Relaxed surfaces of Ca2Ni2O5 (Pbam)

Miller indices refer to the conventional cell with roughly a = 5.3 Å, b = 10.3 Å, c = 3.8 Å. A slab's termination, or an adsorbate's site, needn't be the most stable one. Unless it was free, the lattice is the bulk crystal's, which may come from another functional.

A (010) slab (8 Ca, 8 Ni and 20 O atoms, net moment 0.1 μB), relaxed in r2SCAN:
36
Lattice="3.6899 0 0 0 5.2725 0 0 0 34.6205" pbc="T T F"
O 1.845 3.071 7.78
O 0 1.296 8.548
Ni 1.845 1.531 8.534
Ca 0 4.189 8.451
O 1.845 0.062 9.701
O 0 3.673 10.711
Ca 0 1.041 11.022
Ni 1.845 3.855 10.976
O 1.845 2.255 11.871
O 1.845 4.901 12.575
Ni 1.845 1.238 13.477
Ca 0 3.703 13.481
O 0 1.07 13.732
O 1.845 2.65 14.763
O 0 4.209 15.811
Ca 0 1.605 16.071
Ni 1.845 4.061 16.072
O 1.845 0.405 16.944
O 1.845 3.041 17.677
Ni 1.845 1.425 18.549
Ca 0 4.241 18.549
O 0 1.573 18.809
O 1.845 0.013 19.858
O 0 3.706 20.889
Ca 0 1.067 21.14
Ni 1.845 3.874 21.144
O 1.845 2.265 22.045
O 1.845 4.891 22.75
Ni 1.845 1.219 23.645
Ca 0 3.678 23.599
O 0 1.036 23.91
O 1.845 2.698 24.919
O 0 3.932 26.073
Ni 1.845 4.167 26.086
Ca 0 1.552 26.17
O 1.845 0.435 26.841

A (010) slab (16 Ca, 16 Ni and 40 O atoms), relaxed in r2SCAN with the first 38 atoms held:
72
Lattice="5.2725 0 0 0 7.3797 0 0 0 35.3429" pbc="T T F"
O 2.636 1.845 12.591
O 2.636 5.535 12.591
O 4.205 0 13.625
O 4.205 3.69 13.625
Ca 1.589 0 13.888
Ni 4.048 1.845 13.891
Ca 1.589 3.69 13.888
Ni 4.048 5.535 13.891
O 0.389 1.845 14.77
O 0.389 5.535 14.77
O 3.025 1.845 15.492
O 3.025 5.535 15.492
Ca 4.225 0 16.374
Ni 1.411 1.845 16.371
Ca 4.225 3.69 16.374
Ni 1.411 5.535 16.371
O 1.569 0 16.637
O 1.569 3.69 16.637
O 0 1.845 17.671
O 0 5.535 17.671
O 3.704 0 18.706
O 3.704 3.69 18.706
Ca 1.047 0 18.969
Ni 3.861 1.845 18.971
Ca 1.047 3.69 18.969
Ni 3.861 5.535 18.971
O 2.248 1.845 19.851
O 2.248 5.535 19.851
O 4.884 1.845 20.573
O 4.884 5.535 20.573
Ca 3.683 0 21.455
Ni 1.225 1.845 21.452
Ca 3.683 3.69 21.455
Ni 1.225 5.535 21.452
O 1.068 0 21.718
O 1.068 3.69 21.718
O 2.636 1.845 22.752
O 2.636 5.535 22.752
O 0.128 5.535 7.701
O 3.893 0.08 8.535
O 3.893 3.609 8.535
Ni 3.946 5.535 8.736
Ca 0.999 3.847 8.887
Ca 0.999 7.223 8.887
Ni 3.718 1.845 8.958
O 1.997 1.845 9.49
O 2.337 5.535 9.689
O 4.919 5.535 10.395
O 4.79 1.845 10.479
Ni 1.229 1.845 11.262
Ca 3.718 3.743 11.336
Ni 1.255 5.535 11.295
Ca 3.718 7.327 11.336
O 1.085 0.001 11.52
O 1.085 3.689 11.52
O 4.188 3.691 23.823
O 4.188 7.379 23.823
Ca 1.554 0.053 24.006
Ni 4.018 1.845 24.048
Ca 1.554 3.637 24.006
Ni 4.044 5.535 24.081
O 0.354 1.845 24.948
O 0.484 5.535 24.865
O 2.936 1.845 25.654
O 3.276 5.535 25.854
Ni 1.555 5.535 26.384
Ca 4.274 0.157 26.456
Ca 4.274 3.533 26.456
Ni 1.327 1.845 26.606
O 1.38 3.77 26.808
O 1.38 7.299 26.808
O 5.145 1.845 27.642

A (100) slab (16 Ca, 16 Ni and 40 O atoms), relaxed in r2SCAN:
72
Lattice="3.6899 0 0 0 20.3229 0 0 0 25.565" pbc="T T F"
O 1.845 0.009 7.898
O 1.845 13.3 7.894
O 1.845 3.056 7.996
O 0 6.326 8.419
O 0 16.376 8.39
O 0 11.073 8.519
Ni 1.845 11.731 8.673
Ni 1.845 16.486 8.747
Ca 0 19.265 8.692
Ni 1.845 1.491 8.77
Ni 1.845 6.33 8.77
Ca 0 8.864 8.84
Ca 0 14.068 9.029
O 0 1.323 9.145
Ca 0 3.78 9.143
O 1.845 8.034 9.685
O 1.845 18.11 9.68
O 1.845 15.23 10.219
O 1.845 5.109 10.254
O 1.845 2.248 10.51
O 1.845 12.164 10.53
O 0 19.323 11.124
O 0 9.217 11.156
Ca 0 6.372 11.296
Ca 0 16.514 11.259
Ni 1.845 19.044 11.285
Ni 1.845 8.96 11.37
Ni 1.845 13.847 11.514
Ni 1.845 3.776 11.584
Ca 0 1.33 11.697
O 0 14.122 11.703
O 0 4.021 11.769
Ca 0 11.505 11.858
O 1.845 7.332 12.388
O 1.845 17.49 12.388
O 1.845 0.037 12.686
O 1.845 10.127 12.876
O 1.845 2.833 13.178
O 1.845 12.997 13.175
Ca 0 18.982 13.703
O 0 6.146 13.798
Ca 0 8.834 13.863
O 0 16.364 13.859
Ni 1.845 6.39 13.982
Ni 1.845 16.64 14.049
Ni 1.845 1.203 14.192
Ca 0 3.792 14.267
Ni 1.845 11.442 14.277
Ca 0 13.973 14.303
O 0 0.946 14.407
O 0 11.163 14.439
O 1.845 18.323 15.032
O 1.845 7.919 15.054
O 1.845 5.056 15.312
O 1.845 15.256 15.343
O 1.845 2.129 15.877
O 1.845 12.376 15.883
Ca 0 6.382 16.422
O 0 8.84 16.419
Ca 0 16.418 16.533
Ca 0 1.299 16.723
Ni 1.845 3.833 16.793
Ni 1.845 8.672 16.794
Ni 1.845 14 16.815
Ca 0 11.223 16.869
Ni 1.845 18.755 16.89
O 0 19.412 17.044
O 0 3.838 17.145
O 0 14.11 17.172
O 1.845 7.109 17.569
O 1.845 10.154 17.665
O 1.845 17.185 17.669

A (130) slab (16 Ca, 16 Ni and 40 O atoms), relaxed in r2SCAN:
72
Lattice="3.6899 0 0 0 18.8003 0 0 0 25.9543" pbc="T T F"
O 0 10.119 7.569
Ni 1.845 9.812 7.836
Ca 0 0.053 7.864
O 1.845 17.097 7.915
O 1.845 8.055 8.425
Ca 0 15.542 8.381
Ni 1.845 6.27 8.587
O 0 2.412 8.671
O 1.845 13.927 8.68
O 1.845 4.494 8.818
O 1.845 0.723 8.923
Ni 1.845 2.608 8.954
O 0 6.357 8.982
O 1.845 10.869 9.316
Ca 0 12.305 9.284
Ni 1.845 17.742 9.724
Ca 0 8.536 9.841
O 0 17.471 9.8
Ca 0 4.508 10.314
O 0 14.578 10.434
Ni 1.845 14.324 10.524
O 1.845 2.574 10.894
Ca 0 1.099 11.07
Ni 1.845 10.749 11.192
O 1.845 12.596 11.348
O 1.845 8.872 11.463
O 0 10.778 11.512
O 1.845 18.288 11.554
O 0 7.061 11.747
O 1.845 5.153 11.759
Ni 1.845 6.98 11.907
O 1.845 15.205 12.14
Ca 0 16.669 12.137
Ni 1.845 3.43 12.532
O 0 3.13 12.656
Ca 0 13.124 12.757
Ca 0 9.057 13.198
O 0 0.25 13.3
Ni 1.845 18.75 13.424
Ca 0 5.511 13.819
O 1.845 6.975 13.815
Ni 1.845 15.2 14.049
O 0 15.119 14.209
O 1.845 17.028 14.197
O 1.845 3.892 14.402
O 0 11.402 14.443
O 1.845 13.308 14.492
O 1.845 9.584 14.607
Ni 1.845 11.431 14.762
Ca 0 2.281 14.886
O 1.845 0.806 15.061
Ni 1.845 7.857 15.432
O 0 7.602 15.521
Ca 0 17.672 15.642
Ca 0 13.643 16.114
Ni 1.845 4.438 16.231
O 0 4.709 16.156
O 1.845 11.311 16.639
Ca 0 9.875 16.671
Ni 1.845 0.772 17.002
O 1.845 2.657 17.033
O 0 15.823 16.974
O 1.845 17.685 17.138
O 0 0.967 17.285
O 1.845 8.253 17.275
Ni 1.845 15.909 17.368
O 1.845 14.124 17.53
Ca 0 6.638 17.575
O 1.845 5.083 18.041
Ca 0 3.326 18.092
Ni 1.845 12.368 18.119
O 0 12.06 18.386

A (110) slab (12 Ca, 12 Ni and 30 O atoms), relaxed in r2SCAN:
54
Lattice="3.6899 0 0 0 11.4479 0 0 0 30.3776" pbc="T T F"
O 0 9.584 8.313
O 1.845 4.486 8.372
Ni 1.845 9.472 8.604
Ca 0 5.653 8.998
O 1.845 7.606 9.406
O 0 3.102 9.788
Ni 1.845 3.423 9.782
O 1.845 10.495 10.392
Ca 0 8.824 10.536
Ca 0 0.837 10.854
O 1.845 4.885 10.872
Ni 1.845 6.705 11.151
O 1.845 2.133 11.371
O 0 6.567 11.384
Ca 0 4.125 12.134
O 1.845 8.218 12.196
Ni 1.845 10.127 12.312
O 0 10.426 12.338
O 0 1.744 13.246
Ni 1.845 2.027 13.28
O 1.845 3.906 13.573
Ca 0 7.964 13.707
O 1.845 10.069 14.15
O 0 5.636 14.286
Ni 1.845 5.462 14.548
Ca 0 11.39 14.843
O 1.845 1.564 15.179
O 1.845 7.288 15.179
Ca 0 3.186 15.514
Ni 1.845 9.115 15.809
O 0 8.942 16.071
O 1.845 4.508 16.207
Ca 0 6.613 16.65
O 1.845 10.671 16.784
Ni 1.845 1.102 17.078
O 0 1.385 17.111
O 0 4.151 18.019
Ni 1.845 4.449 18.045
O 1.845 6.359 18.162
Ca 0 10.452 18.223
O 1.845 0.996 18.986
O 0 8.01 18.972
Ni 1.845 7.872 19.206
Ca 0 2.291 19.503
O 1.845 9.691 19.485
Ca 0 5.752 19.821
O 1.845 4.081 19.965
O 0 0.027 20.569
Ni 1.845 11.154 20.575
O 1.845 6.971 20.951
Ca 0 8.923 21.359
Ni 1.845 5.105 21.753
O 0 4.993 22.044
O 1.845 10.091 21.985
